Relaxed point defects in PbAl2O4 (Ama2)

Each is one defect in a periodic cell, named by the atoms that it adds and removes. Nearby atoms may have rearranged, and its site needn't be the most stable one. Unless it was free, the lattice is the bulk crystal's, which may come from another functional.

One O vacancy (Al24O47Pb12), relaxed in r2SCAN:
83
Lattice="-8.4673 -4.626 -2.5422 0 9.2521 -5.0843 0 -18.5041 -5.0843" pbc="T T T"
O -3.901 -11.001 -11.126
O -8.466 -13.857 -10.859
Al -7.879 -12.297 -10.341
Al -4.813 -12.294 -10.339
Pb -2.147 -9.542 -10.182
Pb -6.346 -8.965 -10.16
O -3.739 -15.644 -8.571
O -7.92 -12.087 -8.592
O -4.748 -12.087 -8.591
O -3.746 -6.395 -8.573
O -0.308 -6.368 -8.58
O -7.999 -2.855 -8.585
O -4.694 -2.851 -8.58
O -8.446 -18.487 -8.362
O -6.34 -16.762 -8.389
O -2.122 -10.964 -8.395
O -8.464 -9.239 -8.352
O -4.234 -9.245 -8.352
O -6.345 -7.524 -8.38
O -2.115 -1.72 -8.393
O -8.434 0.006 -8.343
Al -7.998 -16.9 -7.79
Al -4.684 -16.903 -7.784
Al -3.785 -10.839 -7.798
Al -0.462 -10.831 -7.787
Al -8.006 -7.651 -7.782
Al -4.685 -7.656 -7.782
Al -3.769 -1.581 -7.783
Al -0.46 -1.583 -7.787
Al -7.993 1.603 -7.784
Al -4.678 1.606 -7.789
Pb -6.349 -4.343 -7.655
Pb -2.08 -14.156 -7.614
Pb -6.335 -13.623 -7.609
Pb -2.092 -4.902 -7.619
O -7.988 -16.725 -6.04
O -4.679 -16.733 -6.034
O -3.763 -11.02 -6.05
O -0.474 -11.015 -6.039
O -8.009 -7.481 -6.033
O -4.687 -7.477 -6.034
O -3.756 -1.759 -6.036
O -0.469 -1.76 -6.038
O -7.992 1.784 -6.036
O -4.684 1.784 -6.039
O -2.081 -6.37 -5.864
O -6.329 -2.93 -5.872
O -2.082 -15.586 -5.809
O -4.212 -13.877 -5.799
O -6.341 -12.175 -5.835
O -4.156 -4.618 -5.822
O -2.106 2.941 -5.842
O -4.25 4.642 -5.767
Al -3.739 -6.217 -5.251
Al -0.425 -6.216 -5.262
Al -7.983 -3.044 -5.25
Al -4.675 -3.048 -5.256
Al -3.75 -15.464 -5.236
Al -0.411 -15.452 -5.241
Al -8.003 -12.286 -5.249
Al -4.679 -12.288 -5.243
Al -0.444 3.049 -5.243
Al -3.764 3.051 -5.235
Pb -2.12 -9.527 -5.089
Pb -6.345 -8.968 -5.075
Pb -2.117 -0.267 -5.069
Pb -6.333 0.29 -5.085
O -3.723 -6.398 -3.502
O -0.447 -6.386 -3.51
O -7.97 -2.836 -3.511
O -4.698 -2.85 -3.514
O -0.447 2.859 -3.496
O -4.226 -9.243 -3.259
O -0.006 -9.245 -3.267
O -6.337 -7.527 -3.307
O -2.129 -1.696 -3.268
O -4.246 0.012 -3.276
O -0.004 0.002 -3.268
Al -3.801 -1.579 -2.706
Al -0.46 -1.581 -2.691
Pb -2.094 -4.901 -2.559
Pb -6.342 -4.284 -2.446
O -0.487 -1.774 -0.945
